Relaxed structures from a DFT study of interstitial H in amorphous In-Ga oxide (In:Ga = 1:1)

They can include metastable forms and reference structures, such as a clean host or a free molecule. Learned potentials proposed many of the starting structures, and made any amorphous part.

A periodic cell (Ga36HIn36O108, charge -1), relaxed in HSE06:
181
Lattice="13.1634 0 0 0 13.1634 0 0 0 13.1634" pbc="T T T"
In 8.762 6.738 0.078
O 11.839 3.163 0.363
O 11.811 10.771 0.388
In 0.675 10.147 0.468
Ga 8.542 12.147 0.465
Ga 2.135 0.469 0.581
O 7.811 5.018 0.641
O 2.561 9.225 0.668
O 6.717 12.589 0.803
O 10.461 5.534 0.853
O 10.329 8.141 0.857
O 10.189 0.067 1.038
O 1.517 12.032 1.076
O 3.879 0.75 1.203
O 1.18 1.912 1.231
O 6.133 2.636 1.23
O 9.388 2.786 1.371
Ga 5.317 5.389 1.634
In 2.669 7.369 1.67
Ga 5.907 8.54 1.673
In 4.859 12.018 1.695
Ga 4.428 2.386 1.847
Ga 10.887 3.83 1.88
O 3.862 4.182 1.864
O 4.733 7.141 1.938
O 7.582 7.702 1.908
O 9.121 11.091 1.869
Ga 11.126 6.771 2.139
In 11.234 11.608 2.262
Ga 9.764 1.127 2.485
In 9.06 9.2 2.466
O 5.69 10.188 2.485
In 7.651 3.368 2.633
O 1.736 5.746 2.61
O 0.334 10.209 2.654
O 8.011 1.272 2.892
O 11.805 5.119 2.911
O 12.806 12.79 2.864
O 6.529 5.18 2.987
Ga 1.276 11.858 2.964
In 0.158 1.613 3.056
O 11.221 2.273 3.071
O 3.197 11.468 3.089
Ga 2.616 4.182 3.248
O 12.604 7.514 3.25
Ga 7.971 6.329 3.414
O 9.755 7.374 3.365
O 2.423 8.37 3.549
O 3.898 2.239 3.589
Ga 0.209 5.748 3.607
O 9.074 4.783 3.723
O 0.99 3.438 3.752
O 5.496 12.638 3.834
O 10.657 10.114 3.869
O 10.253 12.994 3.898
Ga 0.658 8.946 3.958
O 7.721 9.528 4.117
Ga 3.233 9.959 4.128
Ga 6.312 10.824 4.197
O 1.731 0.196 4.257
In 3.748 0.321 4.635
O 6.576 2.78 4.56
In 7.168 0.698 4.658
O 3.536 4.585 4.784
In 10.989 8.268 4.928
O 1.647 10.337 5.047
In 10.823 1.528 5.113
Ga 4.83 3.245 5.064
O 7.497 7.015 5.13
O 4.809 9.911 5.089
O 12.812 1.528 5.217
In 9.603 11.442 5.185
O 7.587 11.854 5.172
Ga 9.899 4.964 5.426
O 0.723 5.569 5.393
O 8.933 1.758 5.687
O 12.913 8.617 5.668
Ga 7.988 8.707 5.71
In 0.352 3.46 5.831
O 11.154 3.622 5.94
O 10.993 6.413 5.877
Ga 1.02 0.382 6.024
O 4.435 1.718 6.055
O 4.757 6.929 6.111
In 2.938 5.851 6.305
O 9.63 9.336 6.315
Ga 6.637 5.975 6.435
O 5.693 4.338 6.484
O 8.38 4.941 6.509
Ga 4.967 8.677 6.491
O 13.014 12.29 6.622
In 7.465 3.098 6.691
O 7.002 0.95 6.805
O 1.515 2.016 6.824
In 0.423 10.31 6.75
O 2.841 12.745 6.824
O 10.098 12.725 6.896
In 12.822 6.552 7.039
O 6.741 9.058 6.973
Ga 8.869 0.83 7.492
O 1.657 6.934 7.571
In 3.311 1.51 7.756
O 3.146 4.369 7.805
O 13.102 4.386 7.805
O 4.17 9.302 7.986
O 5.575 11.572 8.009
In 11.197 3.419 8.083
Ga 6.271 0.058 8.217
O 9.248 2.564 8.175
O 11.896 10.346 8.227
In 3.362 11.191 8.187
O 6.356 6.287 8.268
In 11.752 12.552 8.298
In 10.053 9.469 8.538
O 1.476 10.232 8.502
Ga 6.664 10.167 8.499
In 5.064 4.683 8.577
O 11.91 7.588 8.625
O 11.774 1.533 8.686
O 6.792 3.344 8.845
O 5.051 1.173 8.946
O 8.373 10.586 9.002
O 7.902 0.318 9.063
O 9.16 7.675 9.07
In 1.463 3.846 9.189
O 10.417 4.906 9.304
Ga 2.319 7.054 9.326
O 2.466 2.058 9.551
Ga 10.625 6.699 9.597
O 0.283 12.963 9.675
Ga 4.309 8.331 9.759
O 6.215 8.931 9.812
In 0 9.423 9.816
In 8.66 3.672 9.899
In 7.33 7.081 9.962
O 10.567 12.137 10.016
O 3.287 12.236 10.011
Ga 5.82 2.357 10.162
Ga 12.631 1.351 10.327
O 2.157 5.432 10.29
O 4.594 3.737 10.404
O 0.972 7.747 10.468
In 8.54 12.191 10.514
O 0.123 3 10.744
Ga 1.596 12.305 10.747
O 6.339 11.633 10.839
O 7.824 5.293 10.929
O 5.102 6.776 10.885
O 3.74 9.654 10.874
O 11.358 9.515 10.969
Ga 3.194 1.916 11.22
Ga 4.69 12.286 11.252
O 10.033 3.241 11.407
O 10.763 6.777 11.488
O 0.619 10.903 11.473
O 4.911 1.049 11.553
O 7.04 2.768 11.553
In 6.96 9.782 11.73
In 11.67 11.649 11.688
In 3.623 5.122 11.782
H 5.355 7.092 11.764
O 2.045 0.562 11.907
O 11.883 0.623 11.859
O 7.889 7.932 11.851
In 11.229 4.776 12.102
Ga 0.908 6.849 12.091
O 8.532 0.465 12.241
O 8.666 10.913 12.214
Ga 6.917 4.474 12.335
O 2.735 3.261 12.377
O 0.045 5.26 12.41
Ga 11.341 8.4 12.435
Ga 3.835 9.734 12.645
In 10.298 1.679 12.742
In 0.685 3.269 12.816
O 2.536 6.551 12.902
O 4.143 11.565 12.879
In 6.66 1.222 12.965
O 5.326 5.139 12.971
O 13.075 8.145 13.055
O 5.54 9.057 13.099

A periodic cell (Ga36In36O108), relaxed in r2SCAN:
180
Lattice="13.1634 0 0 0 13.1634 0 0 0 13.1634" pbc="T T T"
O 13.067 8.225 0.013
In 8.666 6.786 0.112
O 11.79 3.177 0.418
O 11.82 10.768 0.431
In 0.735 10.193 0.549
Ga 8.527 12.202 0.519
Ga 2.175 0.521 0.607
O 7.477 5.165 0.629
O 2.63 9.252 0.72
O 6.687 12.604 0.765
O 10.296 5.55 0.868
O 10.332 8.163 0.873
O 10.175 0.096 1.048
O 1.56 12.087 1.128
O 3.929 0.774 1.202
O 1.201 1.955 1.244
O 6.149 2.714 1.229
O 9.303 2.819 1.386
Ga 5.503 5.402 1.456
In 2.771 7.351 1.672
Ga 5.92 8.572 1.657
In 4.844 12.001 1.691
Ga 4.446 2.43 1.842
O 3.971 4.236 1.834
Ga 10.79 3.847 1.946
O 4.827 7.121 1.88
O 7.604 7.749 1.861
O 9.064 11.146 1.926
Ga 11.113 6.791 2.125
In 11.221 11.619 2.297
Ga 9.732 1.12 2.523
O 1.777 5.715 2.52
In 9.056 9.229 2.472
O 5.635 10.177 2.523
In 7.61 3.351 2.72
O 0.37 10.233 2.703
O 11.814 5.14 2.843
O 7.967 1.226 2.883
O 12.8 12.809 2.873
In 0.136 1.637 3.038
O 6.546 5.207 3.033
Ga 1.288 11.895 3.012
O 11.172 2.276 3.098
Ga 2.683 4.18 3.198
O 12.632 7.503 3.244
O 3.209 11.48 3.151
Ga 8 6.326 3.429
O 9.741 7.364 3.358
Ga 0.256 5.71 3.51
O 3.879 2.276 3.578
O 2.465 8.338 3.558
O 1 3.465 3.705
O 9.14 4.744 3.657
O 10.679 10.103 3.809
O 5.523 12.629 3.833
O 10.23 12.965 3.919
Ga 0.685 8.906 3.952
O 7.689 9.518 4.118
Ga 3.258 9.936 4.149
Ga 6.305 10.818 4.231
O 1.741 0.211 4.271
In 3.769 0.315 4.629
O 6.582 2.778 4.592
In 7.175 0.668 4.687
O 3.543 4.6 4.773
In 10.952 8.295 4.923
Ga 4.84 3.286 5.07
O 7.548 7.029 5.142
O 1.669 10.265 5.09
In 10.841 1.465 5.151
O 12.84 1.492 5.216
O 4.805 9.91 5.175
In 9.595 11.388 5.217
O 0.794 5.553 5.303
O 7.568 11.827 5.261
Ga 9.918 4.91 5.376
O 8.932 1.739 5.696
O 12.903 8.555 5.69
Ga 8.015 8.732 5.734
In 0.384 3.43 5.782
O 10.955 6.404 5.843
O 11.172 3.593 5.893
O 4.472 1.735 6.034
Ga 1.063 0.356 6.051
O 4.795 6.888 6.211
O 9.647 9.407 6.257
O 8.411 4.882 6.447
In 2.981 5.796 6.354
Ga 6.727 5.955 6.432
O 5.684 4.376 6.524
Ga 4.991 8.64 6.538
O 13.056 12.24 6.625
In 7.42 3.087 6.74
O 6.988 0.939 6.825
In 12.841 6.534 6.779
In 0.459 10.239 6.785
O 2.894 12.75 6.824
O 1.516 2.003 6.87
O 10.137 12.726 6.913
O 6.765 9.048 7.022
Ga 8.886 0.833 7.482
O 1.69 6.983 7.526
In 3.375 1.573 7.749
O 13.106 4.338 7.716
O 3.156 4.271 7.827
In 11.175 3.43 8.043
O 5.585 11.504 8.032
O 4.172 9.162 8.093
Ga 6.281 0.005 8.217
O 9.223 2.568 8.19
In 3.429 11.189 8.206
O 6.638 6.314 8.253
O 12.057 10.261 8.345
In 11.806 12.544 8.281
O 1.593 10.253 8.499
Ga 6.666 10.105 8.56
O 11.752 1.519 8.67
In 5.051 4.894 8.666
O 12.483 7.064 8.784
O 6.753 3.426 8.866
O 7.919 0.303 9.046
O 5.07 1.113 8.968
O 9.559 7.807 9.038
In 1.405 3.648 9.092
O 10.369 4.936 9.238
In 10.199 9.798 9.169
Ga 1.195 6.758 9.27
O 8.286 10.531 9.257
O 2.412 1.902 9.565
Ga 10.877 6.654 9.594
O 0.239 12.952 9.745
In 7.692 7.184 9.827
Ga 4.412 8.285 9.761
In 8.642 3.723 9.901
O 4.296 6.482 9.935
O 6.257 8.823 9.892
In 0.265 9.686 9.998
O 10.538 11.928 9.958
Ga 5.815 2.369 10.124
O 3.321 12.181 10.071
Ga 12.562 1.369 10.338
O 1.7 5.33 10.256
O 4.46 3.618 10.379
In 8.491 12.295 10.592
O 1.067 7.917 10.671
O 0.046 3.003 10.77
Ga 1.652 12.461 10.794
O 7.835 5.405 10.919
O 3.595 9.422 10.871
O 6.332 11.643 10.868
O 11.449 9.546 11.007
Ga 3.244 2.077 11.208
Ga 4.712 12.366 11.31
O 10.009 3.31 11.419
O 7.03 2.845 11.516
O 10.94 6.808 11.47
O 4.93 1.096 11.583
In 3.471 5.258 11.57
O 0.685 11.046 11.592
O 8.166 8.05 11.748
In 7.061 9.814 11.745
O 11.726 0.632 11.813
In 11.632 11.703 11.778
O 2.092 0.681 11.943
Ga 6.78 4.571 12.201
In 11.211 4.812 12.179
O 8.503 0.545 12.25
O 2.677 3.398 12.344
Ga 0.865 6.915 12.266
O 8.768 10.992 12.252
Ga 11.353 8.428 12.489
O 0.007 5.33 12.616
Ga 3.864 9.693 12.616
O 5.189 5.269 12.736
In 10.239 1.762 12.789
In 0.664 3.316 12.846
O 2.549 6.623 12.872
O 4.11 11.541 12.859
In 6.644 1.294 12.981
O 5.61 9.114 13.073
